Relaxed structures from a DFT study of TiCl4 adsorbed on AlN(0001), with NH2 on three in four of the top Al atoms and NH3 on the rest

They can include metastable forms and reference structures, such as a clean host or a free molecule. Learned potentials proposed many of the starting structures, and made any amorphous part.

A slab (Al48Cl4H36N60Ti), relaxed in r2SCAN+rVV10 with the first 57 atoms held:
149
Lattice="10.7517 0 0 -5.3759 9.3113 0 0 0 33" pbc="T T F"
H 1.787 0.009 5
H -0.886 1.552 5
H 1.786 3.095 5
H 7.163 3.113 5
H 4.49 4.656 5
H 1.787 6.216 5
H 7.163 6.199 5
H -0.885 7.759 5
H 1.787 9.303 5
N 7.169 0.002 6.022
N 4.48 1.552 6.023
N 9.854 1.552 6.022
N 1.793 3.106 6.022
N 7.169 3.103 6.022
N -0.896 4.656 6.023
N 4.478 4.656 6.022
N -3.583 6.209 6.023
N 1.793 6.206 6.022
N -0.897 7.76 6.023
N 4.48 7.759 6.023
N -3.583 9.31 6.023
Al 3.621 0.063 6.587
Al 0.896 1.552 6.617
Al 6.199 1.552 6.587
Al 3.62 3.041 6.587
Al -1.755 3.167 6.587
Al 0.823 4.656 6.587
Al 6.272 4.656 6.617
Al -1.755 6.144 6.587
Al 3.62 6.271 6.587
Al 0.896 7.76 6.617
Al 6.199 7.759 6.587
Al 3.621 9.248 6.587
N 3.584 0 8.482
N 8.96 0 8.482
N 0.896 1.552 8.482
N 6.272 1.552 8.482
N -1.792 3.104 8.482
N 3.584 3.104 8.482
N 0.896 4.656 8.482
N 6.272 4.656 8.482
N -1.792 6.207 8.482
N 3.584 6.207 8.482
N -4.48 7.759 8.482
N 0.896 7.759 8.482
Al 1.792 0 9.07
Al 7.168 0 9.07
Al -0.896 1.552 9.07
Al 4.48 1.552 9.07
Al 1.792 3.104 9.07
Al 7.168 3.104 9.07
Al -0.896 4.656 9.07
Al 4.48 4.656 9.07
Al -3.584 6.207 9.07
Al 1.792 6.207 9.07
Al -0.896 7.759 9.07
Al 4.48 7.759 9.07
N 1.791 0.007 10.946
N 7.163 6.203 10.946
N -0.889 7.756 10.946
N -0.893 1.549 10.951
N 4.48 1.554 10.957
N 1.787 3.103 10.951
N 7.169 3.108 10.952
N -0.894 4.655 10.959
N 4.483 4.652 10.951
N 1.794 6.213 10.951
N 4.478 7.759 10.958
N 1.787 9.309 10.951
Al 8.953 0.004 11.567
Al 0.895 1.555 11.581
Al 6.277 1.555 11.566
Al 3.576 3.106 11.566
Al 8.96 3.097 11.566
Al 0.903 4.662 11.568
Al 6.271 4.655 11.582
Al -1.798 6.212 11.555
Al 3.585 6.199 11.567
Al -4.473 7.762 11.552
Al 0.898 7.759 11.584
Al -1.792 9.304 11.552
N 6.274 1.563 13.45
N -1.806 6.212 13.432
N -4.47 7.767 13.428
N -1.788 9.298 13.426
N 0.895 1.556 13.459
N -1.783 3.096 13.45
N 3.564 3.098 13.45
N 0.903 4.676 13.453
N 6.271 4.656 13.461
N 3.598 6.193 13.452
N 0.897 7.758 13.463
N 3.572 9.309 13.451
Al 4.474 1.544 13.97
Al -0.899 4.664 13.97
Al 4.489 7.759 13.967
Al 1.801 0.007 14.056
Al 7.155 0.005 14.091
Al 9.858 1.538 14.09
Al 1.769 3.11 14.085
Al 7.178 3.112 14.084
Al 4.485 4.63 14.082
Al 1.811 6.225 14.088
Al 7.157 6.214 14.066
Al -0.897 7.75 14.066
N 1.879 0.1 15.913
N 7.007 0.057 15.934
N 9.891 1.386 15.934
N 4.423 1.465 15.902
N 1.585 3.164 15.928
N 7.298 3.212 15.926
N 4.545 4.441 15.922
N -0.928 4.743 15.901
N 7.054 6.227 15.938
N 1.959 6.36 15.93
N -0.851 7.635 15.928
N 4.585 7.761 15.896
H 1.031 0.558 16.243
H 5.211 0.882 16.212
H 3.519 1.022 16.174
H -1.823 4.351 16.22
H 7.091 5.25 16.231
H -0.859 5.745 16.18
H 5.415 7.203 16.182
H -0.021 8.133 16.246
H 4.695 8.736 16.203
H 4.517 2.415 16.271
H -0.149 4.185 16.263
H 3.717 7.37 16.272
H 7.177 0.922 16.424
H 9.059 1.107 16.431
H 7.969 2.644 16.42
H 1.804 4.032 16.397
H 3.697 4.198 16.414
H 2.617 5.754 16.4
H -2.884 6.641 16.379
H -1.61 8.101 16.411
H -3.509 8.513 16.383
H -0.344 2.075 16.466
H 1.893 2.392 16.504
H 6.447 3.307 16.466
H 5.074 5.088 16.491
H 1.143 6.476 16.516
H 1.977 8.582 16.47
Cl 7.832 4.604 19.038
Cl 4.589 6.187 19.02
Cl -3.17 8.187 19.103
Ti 6.658 6.312 19.701
Cl 6.621 6.269 21.873

A slab (Al48Cl4H36N60Ti), relaxed in r2SCAN+rVV10 with the first 57 atoms held:
149
Lattice="10.7517 0 0 -5.3759 9.3113 0 0 0 33" pbc="T T F"
H 1.787 0.009 5
H -0.886 1.552 5
H 1.786 3.095 5
H 7.163 3.113 5
H 4.49 4.656 5
H 1.787 6.216 5
H 7.163 6.199 5
H -0.885 7.759 5
H 1.787 9.303 5
N 7.169 0.002 6.022
N 4.48 1.552 6.023
N 9.854 1.552 6.022
N 1.793 3.106 6.022
N 7.169 3.103 6.022
N -0.896 4.656 6.023
N 4.478 4.656 6.022
N -3.583 6.209 6.023
N 1.793 6.206 6.022
N -0.897 7.76 6.023
N 4.48 7.759 6.023
N -3.583 9.31 6.023
Al 3.621 0.063 6.587
Al 0.896 1.552 6.617
Al 6.199 1.552 6.587
Al 3.62 3.041 6.587
Al -1.755 3.167 6.587
Al 0.823 4.656 6.587
Al 6.272 4.656 6.617
Al -1.755 6.144 6.587
Al 3.62 6.271 6.587
Al 0.896 7.76 6.617
Al 6.199 7.759 6.587
Al 3.621 9.248 6.587
N 3.584 0 8.482
N 8.96 0 8.482
N 0.896 1.552 8.482
N 6.272 1.552 8.482
N -1.792 3.104 8.482
N 3.584 3.104 8.482
N 0.896 4.656 8.482
N 6.272 4.656 8.482
N -1.792 6.207 8.482
N 3.584 6.207 8.482
N -4.48 7.759 8.482
N 0.896 7.759 8.482
Al 1.792 0 9.07
Al 7.168 0 9.07
Al -0.896 1.552 9.07
Al 4.48 1.552 9.07
Al 1.792 3.104 9.07
Al 7.168 3.104 9.07
Al -0.896 4.656 9.07
Al 4.48 4.656 9.07
Al -3.584 6.207 9.07
Al 1.792 6.207 9.07
Al -0.896 7.759 9.07
Al 4.48 7.759 9.07
N 1.791 0.006 10.948
N -0.889 1.551 10.948
N 7.165 3.109 10.948
N 7.164 6.204 10.948
N -0.89 7.758 10.948
N 1.789 9.306 10.947
N 4.479 1.553 10.957
N 1.79 3.102 10.954
N -0.894 4.656 10.956
N 4.482 4.654 10.954
N 1.793 6.21 10.954
N 4.48 7.758 10.958
Al 8.957 0.004 11.558
Al 0.898 1.553 11.584
Al 6.277 1.551 11.556
Al 3.58 3.107 11.571
Al 8.958 3.099 11.555
Al 0.901 4.657 11.571
Al 6.27 4.657 11.582
Al -1.797 6.211 11.558
Al 3.584 6.202 11.571
Al -4.473 7.762 11.56
Al 0.897 7.758 11.582
Al -1.793 9.305 11.559
N 8.957 0.006 13.435
N 6.279 1.549 13.432
N 8.957 3.098 13.43
N -1.802 6.209 13.436
N -4.47 7.768 13.438
N -1.789 9.3 13.438
N 0.899 1.553 13.465
N 3.578 3.1 13.461
N 0.896 4.662 13.459
N 6.268 4.659 13.462
N 3.592 6.203 13.46
N 0.898 7.756 13.462
Al 4.488 1.542 13.976
Al -0.908 4.653 13.977
Al 4.487 7.77 13.976
Al 1.801 0.008 14.076
Al 7.168 0.002 14.073
Al 9.854 1.552 14.072
Al 1.781 3.106 14.092
Al 7.17 3.103 14.064
Al 4.484 4.645 14.093
Al 1.8 6.214 14.088
Al 7.159 6.21 14.073
Al -0.893 7.748 14.068
N 1.888 0.084 15.937
N 4.528 1.459 15.912
N 9.886 1.497 15.932
N 1.653 3.15 15.939
N 7.202 3.156 15.92
N 4.513 4.513 15.94
N -1.001 4.66 15.915
N 7.057 6.242 15.934
N 1.899 6.303 15.932
N -0.863 7.638 15.926
N 4.557 7.843 15.911
N 1.748 9.308 15.943
H 5.37 0.925 16.198
H 3.664 0.985 16.229
H -0.064 2.052 16.233
H 6.319 3.562 16.232
H -1.889 4.197 16.19
H -0.978 5.645 16.229
H 5.402 7.33 16.219
H 1.841 8.327 16.218
H 4.602 8.841 16.194
H 1.098 0.579 16.337
H 4.588 2.405 16.295
H -0.215 4.134 16.299
H 7.027 5.308 16.328
H 3.715 7.426 16.309
H -0.036 8.069 16.325
H 7.937 0.437 16.361
H 9.104 1.945 16.396
H 7.217 2.249 16.371
H 1.777 4.045 16.392
H 3.678 4.182 16.402
H 2.619 5.77 16.398
H -2.884 6.657 16.381
H -1.623 8.131 16.381
H -3.529 8.488 16.389
H 2.034 2.421 16.526
H 4.967 5.202 16.525
H 1.083 6.352 16.526
Cl 2.764 7.699 19.014
Cl 7.696 1.954 19.093
Cl -0.554 9.105 19.053
Ti 6.885 0.032 19.704
Cl 1.525 9.291 21.875

A slab (Al48Cl4H36N60Ti), relaxed in r2SCAN+rVV10 with the first 57 atoms held:
149
Lattice="10.7517 0 0 -5.3759 9.3113 0 0 0 33" pbc="T T F"
H 1.787 0.009 5
H -0.886 1.552 5
H 1.786 3.095 5
H 7.163 3.113 5
H 4.49 4.656 5
H 1.787 6.216 5
H 7.163 6.199 5
H -0.885 7.759 5
H 1.787 9.303 5
N 7.169 0.002 6.022
N 4.48 1.552 6.023
N 9.854 1.552 6.022
N 1.793 3.106 6.022
N 7.169 3.103 6.022
N -0.896 4.656 6.023
N 4.478 4.656 6.022
N -3.583 6.209 6.023
N 1.793 6.206 6.022
N -0.897 7.76 6.023
N 4.48 7.759 6.023
N -3.583 9.31 6.023
Al 3.621 0.063 6.587
Al 0.896 1.552 6.617
Al 6.199 1.552 6.587
Al 3.62 3.041 6.587
Al -1.755 3.167 6.587
Al 0.823 4.656 6.587
Al 6.272 4.656 6.617
Al -1.755 6.144 6.587
Al 3.62 6.271 6.587
Al 0.896 7.76 6.617
Al 6.199 7.759 6.587
Al 3.621 9.248 6.587
N 3.584 0 8.482
N 8.96 0 8.482
N 0.896 1.552 8.482
N 6.272 1.552 8.482
N -1.792 3.104 8.482
N 3.584 3.104 8.482
N 0.896 4.656 8.482
N 6.272 4.656 8.482
N -1.792 6.207 8.482
N 3.584 6.207 8.482
N -4.48 7.759 8.482
N 0.896 7.759 8.482
Al 1.792 0 9.07
Al 7.168 0 9.07
Al -0.896 1.552 9.07
Al 4.48 1.552 9.07
Al 1.792 3.104 9.07
Al 7.168 3.104 9.07
Al -0.896 4.656 9.07
Al 4.48 4.656 9.07
Al -3.584 6.207 9.07
Al 1.792 6.207 9.07
Al -0.896 7.759 9.07
Al 4.48 7.759 9.07
N 1.791 0.007 10.945
N 7.162 6.202 10.946
N -0.889 7.757 10.945
N -0.893 1.549 10.951
N 4.481 1.554 10.958
N 1.787 3.103 10.951
N 7.169 3.108 10.952
N -0.895 4.654 10.957
N 4.483 4.651 10.951
N 1.794 6.213 10.951
N 4.478 7.758 10.957
N 1.787 9.31 10.951
Al 8.953 0.002 11.566
Al 0.895 1.553 11.58
Al 6.278 1.556 11.568
Al 3.576 3.107 11.568
Al 8.96 3.097 11.567
Al 0.902 4.661 11.566
Al 6.27 4.654 11.584
Al -1.798 6.212 11.553
Al 3.586 6.198 11.567
Al -4.474 7.762 11.552
Al 0.898 7.76 11.581
Al -1.792 9.304 11.552
N -1.804 6.212 13.427
N -4.47 7.767 13.427
N -1.788 9.299 13.427
N 3.572 9.306 13.45
N 0.895 1.553 13.459
N 6.275 1.564 13.452
N -1.783 3.096 13.452
N 3.564 3.099 13.454
N 0.901 4.675 13.45
N 6.27 4.654 13.463
N 3.599 6.192 13.452
N 0.897 7.76 13.459
Al 4.475 1.544 13.971
Al -0.9 4.665 13.969
Al 4.489 7.757 13.971
Al 1.802 0.004 14.058
Al 7.155 0.004 14.09
Al 9.857 1.536 14.085
Al 1.766 3.11 14.081
Al 7.179 3.113 14.092
Al 4.485 4.631 14.09
Al 1.81 6.226 14.081
Al 7.16 6.213 14.064
Al -0.896 7.75 14.063
N 1.879 0.097 15.918
N 7.007 0.059 15.934
N 9.901 1.382 15.927
N 4.427 1.466 15.903
N 1.578 3.163 15.929
N 7.305 3.215 15.935
N 4.541 4.445 15.933
N -0.93 4.758 15.899
N 7.044 6.229 15.925
N 1.955 6.365 15.921
N -0.847 7.638 15.924
N 4.587 7.754 15.902
H 1.033 0.564 16.239
H 5.219 0.887 16.211
H 3.526 1.02 16.178
H -1.824 4.367 16.22
H 7.075 5.26 16.24
H -0.863 5.764 16.169
H 5.42 7.192 16.177
H -0.019 8.14 16.241
H 4.7 8.729 16.209
H 4.519 2.417 16.273
H -0.154 4.206 16.273
H 3.717 7.364 16.275
H 7.19 0.924 16.42
H 9.073 1.114 16.437
H -0.331 2.079 16.445
H 7.979 2.645 16.423
H 1.822 4.034 16.38
H 3.696 4.204 16.431
H 2.612 5.757 16.388
H -2.924 6.662 16.401
H -1.61 8.101 16.403
H -3.516 8.516 16.398
H 1.934 2.397 16.485
H 6.455 3.303 16.478
H 5.078 5.09 16.498
H 1.139 6.475 16.508
H 1.978 8.583 16.466
Cl 1.961 1.342 19.098
Cl -1.153 3.094 19.053
Cl 1.933 4.909 19.116
Ti 0.901 3.108 19.782
Cl 0.861 3.099 21.953

A slab (Al48Cl4H36N60Ti), relaxed in r2SCAN+rVV10 with the first 57 atoms held:
149
Lattice="10.7517 0 0 -5.3759 9.3113 0 0 0 33" pbc="T T F"
H 1.787 0.009 5
H -0.886 1.552 5
H 1.786 3.095 5
H 7.163 3.113 5
H 4.49 4.656 5
H 1.787 6.216 5
H 7.163 6.199 5
H -0.885 7.759 5
H 1.787 9.303 5
N 7.169 0.002 6.022
N 4.48 1.552 6.023
N 9.854 1.552 6.022
N 1.793 3.106 6.022
N 7.169 3.103 6.022
N -0.896 4.656 6.023
N 4.478 4.656 6.022
N -3.583 6.209 6.023
N 1.793 6.206 6.022
N -0.897 7.76 6.023
N 4.48 7.759 6.023
N -3.583 9.31 6.023
Al 3.621 0.063 6.587
Al 0.896 1.552 6.617
Al 6.199 1.552 6.587
Al 3.62 3.041 6.587
Al -1.755 3.167 6.587
Al 0.823 4.656 6.587
Al 6.272 4.656 6.617
Al -1.755 6.144 6.587
Al 3.62 6.271 6.587
Al 0.896 7.76 6.617
Al 6.199 7.759 6.587
Al 3.621 9.248 6.587
N 3.584 0 8.482
N 8.96 0 8.482
N 0.896 1.552 8.482
N 6.272 1.552 8.482
N -1.792 3.104 8.482
N 3.584 3.104 8.482
N 0.896 4.656 8.482
N 6.272 4.656 8.482
N -1.792 6.207 8.482
N 3.584 6.207 8.482
N -4.48 7.759 8.482
N 0.896 7.759 8.482
Al 1.792 0 9.07
Al 7.168 0 9.07
Al -0.896 1.552 9.07
Al 4.48 1.552 9.07
Al 1.792 3.104 9.07
Al 7.168 3.104 9.07
Al -0.896 4.656 9.07
Al 4.48 4.656 9.07
Al -3.584 6.207 9.07
Al 1.792 6.207 9.07
Al -0.896 7.759 9.07
Al 4.48 7.759 9.07
N 1.791 0.007 10.945
N 7.162 6.203 10.946
N -0.89 7.757 10.946
N -0.893 1.549 10.951
N 4.48 1.554 10.957
N 1.787 3.104 10.951
N 7.169 3.108 10.952
N -0.895 4.654 10.958
N 4.484 4.652 10.951
N 1.794 6.212 10.951
N 4.478 7.759 10.958
N 1.787 9.31 10.951
Al 8.953 0.003 11.565
Al 0.895 1.554 11.58
Al 6.278 1.556 11.567
Al 3.576 3.107 11.566
Al 8.96 3.097 11.568
Al 0.902 4.662 11.567
Al 6.271 4.654 11.584
Al -1.798 6.211 11.554
Al 3.585 6.198 11.566
Al -4.473 7.762 11.552
Al 0.897 7.759 11.582
Al -1.792 9.304 11.553
N -1.805 6.212 13.429
N -4.47 7.768 13.427
N -1.788 9.299 13.428
N 3.572 9.308 13.449
N 0.896 1.554 13.458
N 6.274 1.565 13.451
N -1.783 3.095 13.453
N 3.565 3.1 13.452
N 0.901 4.676 13.451
N 6.271 4.654 13.463
N 3.597 6.192 13.451
N 0.897 7.758 13.461
Al 4.474 1.545 13.971
Al -0.899 4.665 13.972
Al 4.488 7.758 13.966
Al 1.802 0.005 14.06
Al 7.154 0.005 14.086
Al 9.86 1.537 14.086
Al 1.768 3.112 14.081
Al 7.179 3.112 14.092
Al 4.486 4.632 14.086
Al 1.809 6.225 14.086
Al 7.159 6.214 14.064
Al -0.897 7.75 14.065
N 1.877 0.105 15.921
N 7.001 0.055 15.927
N 9.892 1.378 15.932
N 4.42 1.468 15.903
N 1.581 3.164 15.921
N 7.291 3.218 15.937
N 4.532 4.445 15.93
N -0.943 4.748 15.905
N 7.038 6.232 15.925
N 1.949 6.36 15.929
N -0.852 7.636 15.926
N 4.574 7.756 15.895
H 1.026 0.566 16.239
H 5.207 0.884 16.213
H 3.515 1.026 16.175
H -1.842 4.358 16.214
H 7.058 5.266 16.247
H -0.874 5.753 16.178
H 5.409 7.198 16.174
H -0.026 8.141 16.243
H 4.682 8.732 16.201
H 4.516 2.417 16.274
H -0.169 4.193 16.277
H 3.704 7.364 16.266
H 7.17 0.916 16.423
H 9.043 1.116 16.412
H 7.941 2.64 16.449
H 1.782 4.031 16.399
H 3.675 4.186 16.398
H 2.597 5.747 16.403
H -2.931 6.663 16.404
H -1.616 8.098 16.405
H -3.517 8.523 16.398
H -0.364 2.087 16.456
H 1.886 2.391 16.497
H 6.43 3.326 16.459
H 5.038 5.102 16.508
H 1.128 6.484 16.507
H 1.972 8.579 16.461
Cl 6.192 7.857 19.036
Cl 8.453 0.267 19.111
Cl 0.761 2.114 19.166
Ti 10.52 0.287 19.804
Cl 10.525 0.21 21.974
